Relaxed surfaces of Ba3TeO2 (Immm)

Miller indices refer to the conventional cell with roughly a = 4.7 Å, b = 5.4 Å, c = 13.5 Å. A slab's termination, or an adsorbate's site, needn't be the most stable one. Unless it was free, the lattice is the bulk crystal's, which may come from another functional.

A (011) slab (12 Ba, 8 O and 4 Te atoms), relaxed in r2SCAN+rVV10 with the first 10 atoms held:
24
Lattice="7.6247 0 0 -2.8352 8.8561 0 0 0 25.8694" pbc="T T F"
O 3.926 3.698 11.383
O 2.508 8.126 11.383
Ba 3.576 1.145 11.83
Ba 2.158 5.573 11.83
Te 0.257 2.523 12.935
Te -1.16 6.951 12.935
Ba 4.563 3.902 14.039
Ba 3.146 8.33 14.039
O 4.214 1.349 14.487
O 2.796 5.777 14.487
Te 5.769 1.869 8.157
Ba 2.389 3.075 8.953
Ba 1.095 7.786 9.017
O 1.002 5.221 9.586
O 2.267 0.652 9.664
Ba -1.366 4.346 10.41
Ba 7.564 0.099 10.458
Ba 1.993 0.519 15.412
Ba 0.463 5.128 15.46
O 4.455 8.823 16.205
O 5.72 4.253 16.283
Ba 5.627 1.689 16.852
Ba 4.333 6.4 16.916
Te 0.952 7.605 17.712

A (011) slab with H added as an adsorbate (12 Ba, 1 H, 8 O and 4 Te atoms, net moment 1 μB), relaxed in r2SCAN+rVV10 with the first 17 atoms held:
25
Lattice="7.6247 0 0 -2.8352 8.8561 0 0 0 25.8694" pbc="T T F"
Te 5.769 1.869 6.907
Ba 2.389 3.075 7.703
Ba 1.095 7.786 7.767
O 1.002 5.221 8.336
O 2.267 0.652 8.414
Ba 7.564 0.099 9.208
Ba -1.366 4.346 9.16
O 3.926 3.698 10.133
O 2.508 8.126 10.133
Ba 3.576 1.145 10.58
Ba 2.158 5.573 10.58
Te 0.257 2.523 11.685
Te -1.16 6.951 11.685
Ba 4.563 3.902 12.789
Ba 3.146 8.33 12.789
O 4.214 1.349 13.237
O 2.796 5.777 13.237
Ba 0.628 5.079 14.13
Ba 1.881 0.604 14.259
O 4.287 8.746 15.034
O 5.712 4.264 15.245
Ba 5.398 1.521 15.683
Ba 4.048 6.45 15.797
H -1.399 4.442 16.046
Te 0.754 7.49 16.494

A (011) slab with H added as an adsorbate (12 Ba, 1 H, 8 O and 4 Te atoms, net moment 1 μB), relaxed in r2SCAN+rVV10 with the first 17 atoms held:
25
Lattice="7.6247 0 0 -2.8352 8.8561 0 0 0 25.8694" pbc="T T F"
Te 5.769 1.869 6.907
Ba 2.389 3.075 7.703
Ba 1.095 7.786 7.767
O 1.002 5.221 8.336
O 2.267 0.652 8.414
Ba 7.564 0.099 9.208
Ba -1.366 4.346 9.16
O 3.926 3.698 10.133
O 2.508 8.126 10.133
Ba 3.576 1.145 10.58
Ba 2.158 5.573 10.58
Te 0.257 2.523 11.685
Te -1.16 6.951 11.685
Ba 4.563 3.902 12.789
Ba 3.146 8.33 12.789
O 4.214 1.349 13.237
O 2.796 5.777 13.237
Ba 2.039 0.615 14.104
Ba 0.438 5.042 14.297
O 5.637 4.23 15.07
O 4.388 8.774 15.198
Ba 5.345 1.845 15.728
Ba 4.038 6.066 15.675
H 0.071 0.006 16.039
Te 0.816 7.634 16.435
